Relaxed structures: C2/c Bi2Se3O10(100) on Pnma MoO3(100)

1 cell of Bi2Se3O10(100) on 4 of MoO3(100), with [010] along [010]; the film is strained by −0.6% and −2.8% in the plane and +1.8% along its normal. The learned potential PET-MAD placed the film on the substrate, for up to three pairs of terminations. DFT then relaxed up to 6 Å on each side of the interface, with the rest of the substrate held and the rest of the film rigid, and the same atoms of each slab alone.

The interface (12 Bi, 24 Mo, 132 O and 18 Se atoms), relaxed in r2SCAN+rVV10:
186
Lattice="7.3737 0 0 0 7.8029 0 0 0 57.6" pbc="T T F"
O 0.919 0.112 6.644
O 4.606 0.112 6.644
O 0.919 4.014 6.644
O 4.606 4.014 6.644
Mo 0.919 0.282 8.301
Mo 4.606 0.282 8.301
Mo 0.919 4.184 8.301
Mo 4.606 4.184 8.301
O 0.918 2.015 8.517
O 4.605 2.015 8.517
O 0.918 5.917 8.517
O 4.605 5.917 8.517
O 2.762 3.886 8.842
O 6.449 3.886 8.842
O 2.762 7.787 8.842
O 6.449 7.787 8.842
O 0.917 0.001 10.679
O 4.604 0.001 10.679
O 0.917 3.903 10.679
O 4.604 3.903 10.679
O 2.76 1.88 10.978
O 6.447 1.88 10.978
O 2.76 5.781 10.978
O 6.447 5.781 10.978
Mo 2.764 3.609 11.206
Mo 6.451 3.609 11.206
Mo 2.764 7.51 11.206
Mo 6.451 7.51 11.206
O 2.765 3.767 12.871
O 6.452 3.767 12.871
O 2.765 7.669 12.871
O 6.452 7.669 12.871
O 0.922 1.817 13.466
O 4.609 1.817 13.466
O 0.922 5.718 13.466
O 4.609 5.718 13.466
Mo 0.922 1.651 15.132
Mo 4.609 1.651 15.132
Mo 0.922 5.553 15.132
Mo 4.609 5.553 15.132
O 0.922 3.819 15.354
O 4.609 3.819 15.354
O 0.922 7.721 15.354
O 4.609 7.721 15.354
O 2.765 1.95 15.662
O 6.452 1.95 15.662
O 2.765 5.852 15.662
O 6.452 5.852 15.662
O 0.922 1.951 17.483
O 4.609 1.951 17.483
O 0.922 5.853 17.483
O 4.609 5.853 17.483
O 2.765 0.082 17.791
O 6.452 0.082 17.791
O 2.765 3.984 17.791
O 6.452 3.984 17.791
Mo 2.765 2.25 18.013
Mo 6.452 2.25 18.013
Mo 2.765 6.152 18.013
Mo 6.452 6.152 18.013
O 2.765 2.085 19.679
O 6.452 2.085 19.679
O 2.765 5.986 19.679
O 6.452 5.986 19.679
O 0.922 0.134 20.274
O 4.609 0.134 20.274
O 0.922 4.035 20.274
O 4.609 4.035 20.274
Mo 0.923 0.305 21.934
Mo 4.608 0.308 21.937
Mo 0.923 4.204 21.935
Mo 4.609 4.21 21.937
O 4.607 5.939 22.141
O 0.921 2.035 22.16
O 4.61 2.036 22.152
O 0.923 5.935 22.161
O 2.759 0.015 22.468
O 6.46 0.013 22.47
O 2.761 3.903 22.47
O 6.458 3.907 22.468
O 4.607 3.944 24.232
O 4.606 7.777 24.226
O 0.923 3.876 24.343
O 0.923 0.035 24.37
O 2.837 1.882 24.645
O 6.385 1.88 24.628
O 2.732 5.789 24.56
O 6.484 5.788 24.568
Mo 2.785 3.616 24.829
Mo 6.432 3.613 24.825
Mo 2.78 7.511 24.831
Mo 6.436 7.512 24.821
O 2.928 3.867 26.475
O 6.281 3.852 26.469
O 2.962 7.601 26.491
O 6.246 7.622 26.479
O 0.942 1.862 26.687
Se 0.95 1.442 28.23
O 0.834 7.638 28.54
O 2.334 1.895 29.073
O 7.154 2.283 29.106
O 6.57 5.265 29.459
Se 5.969 6.823 29.682
Se 4.702 2.908 29.88
O 4.599 1.239 30.247
Bi 2.727 0.096 30.633
Bi 0.521 3.897 30.641
O 4.522 6.461 30.684
O 3.442 3.621 30.781
O 6.969 7.386 30.949
O 5.866 3.22 31.171
O 0.843 1.979 32.17
O 2.261 5.913 32.194
O 7.209 4.996 32.548
Bi 6.287 0.829 32.643
O 3.258 1.073 32.566
Bi 4.219 4.75 32.586
O 2.507 3.513 33.43
Se 2.061 1.895 33.472
Se 1.031 5.795 33.461
O 0.585 7.434 33.487
O 5.128 3.009 33.958
O 5.301 6.917 33.952
O 6.979 1.589 35.044
O 3.467 5.497 35.038
Se 6.054 2.914 35.328
Se 4.384 6.826 35.328
O 3.452 0.344 35.618
O 6.979 4.241 35.611
O 5.128 2.83 36.699
O 5.313 6.739 36.696
Se 0.98 0.028 37.168
O 2.481 2.301 37.18
Se 2.082 3.933 37.159
O 0.582 6.199 37.189
Bi 4.165 1.073 38.041
Bi 6.267 4.97 38.036
O 7.135 0.733 38.147
O 3.297 4.634 38.146
O 0.828 3.847 38.407
O 2.237 7.745 38.414
O 5.923 2.95 39.647
O 4.513 6.848 39.636
O 3.454 2.155 39.911
O 6.987 6.06 39.901
Bi 0.48 1.817 40.015
Bi 2.582 5.723 40.01
O 6.166 0.591 40.87
Se 4.666 2.865 40.894
O 4.26 4.495 40.88
Se 5.769 6.76 40.884
O 1.442 0.055 41.357
O 1.614 3.963 41.351
O 7.154 2.543 42.437
O 3.292 6.438 42.443
Se 0.697 3.872 42.727
Se 2.367 7.764 42.727
O 3.292 1.287 43.01
O 7.139 5.193 43.017
O 1.626 3.785 44.095
O 1.441 7.679 44.098
Se 5.73 0.935 44.616
Se 4.691 4.789 44.593
O 6.118 7.078 44.625
O 4.223 3.188 44.75
Bi 0.455 5.926 45.438
Bi 2.474 1.939 45.474
O 6.924 1.636 45.573
O 3.569 5.602 45.643
O 6.032 4.63 45.685
O 4.409 0.785 45.806
O 2.015 0.035 47.063
O 0.716 3.789 47.117
O 6.963 6.909 47.286
O 3.134 2.928 47.437
Bi 4.082 6.684 47.419
Bi 6.154 2.84 47.52
O 2.367 5.432 48.16
O 5.106 4.88 48.296
Se 0.765 7.615 48.315
Se 1.985 3.793 48.352
O 0.212 1.377 48.5
O 6.661 3.528 49.7
Se 5.666 4.857 49.948
O 6.467 6.235 50.212
O 4.41 4.547 50.899

The strained slab of C2/c Bi2Se3O10(100) alone (12 Bi, 60 O and 18 Se atoms), relaxed in r2SCAN+rVV10:
90
Lattice="7.3737 0 0 0 7.8029 0 0 0 38.4" pbc="T T F"
O 1.204 2.216 7.096
Se 0.953 1.608 8.545
O 0.702 7.801 8.676
O 7.122 2.458 9.396
O 2.255 1.925 9.605
O 6.63 5.36 9.872
Se 6.011 6.908 10.098
Se 4.695 2.966 10.294
O 4.588 1.294 10.647
Bi 2.728 0.139 11.047
Bi 0.533 3.916 11.014
O 3.45 3.709 11.191
O 4.631 6.562 11.192
O 7.077 7.549 11.275
O 5.876 3.257 11.568
O 0.805 2.048 12.622
O 2.288 5.965 12.63
O 3.225 1.123 12.944
O 7.207 5.077 12.919
Bi 6.29 0.85 13.042
Bi 4.242 4.803 13.013
O 2.509 3.553 13.843
Se 2.045 1.945 13.89
Se 1.027 5.833 13.861
O 0.591 7.479 13.89
O 5.128 3.032 14.379
O 5.301 6.94 14.373
O 6.979 1.611 15.465
O 3.466 5.519 15.459
Se 6.054 2.937 15.749
Se 4.383 6.849 15.749
O 3.452 0.366 16.039
O 6.979 4.263 16.032
O 5.128 2.852 17.12
O 5.312 6.761 17.117
Se 0.98 0.051 17.589
O 2.481 2.324 17.601
Se 2.081 3.956 17.58
O 0.581 6.221 17.61
Bi 4.165 1.095 18.462
Bi 6.267 4.993 18.457
O 7.135 0.756 18.568
O 3.297 4.657 18.567
O 0.828 3.87 18.828
O 2.237 7.768 18.835
O 5.923 2.973 20.068
O 4.513 6.87 20.057
O 3.453 2.177 20.332
O 6.986 6.083 20.322
Bi 0.479 1.84 20.436
Bi 2.582 5.745 20.431
O 6.166 0.614 21.291
Se 4.665 2.887 21.315
O 4.26 4.517 21.301
Se 5.769 6.783 21.305
O 1.441 0.078 21.778
O 1.614 3.986 21.772
O 7.153 2.566 22.859
O 3.292 6.461 22.864
Se 0.697 3.895 23.148
Se 2.367 7.786 23.148
O 3.292 1.31 23.431
O 7.139 5.215 23.438
O 1.625 3.808 24.516
O 1.441 7.702 24.52
Se 5.73 0.957 25.037
Se 4.69 4.812 25.014
O 6.117 7.101 25.046
O 4.222 3.211 25.171
Bi 2.473 1.962 25.895
Bi 0.455 5.949 25.859
O 6.924 1.659 25.994
O 6.031 4.652 26.106
O 3.569 5.625 26.064
O 4.409 0.807 26.227
O 2.015 0.058 27.484
O 0.716 3.811 27.538
O 6.962 6.932 27.707
Bi 4.082 6.707 27.84
Bi 6.154 2.863 27.942
O 3.134 2.951 27.858
O 2.366 5.455 28.581
O 5.106 4.902 28.717
Se 0.765 7.638 28.736
Se 1.985 3.816 28.773
O 0.212 1.4 28.921
O 6.66 3.551 30.121
Se 5.665 4.88 30.369
O 6.466 6.258 30.633
O 4.41 4.57 31.32
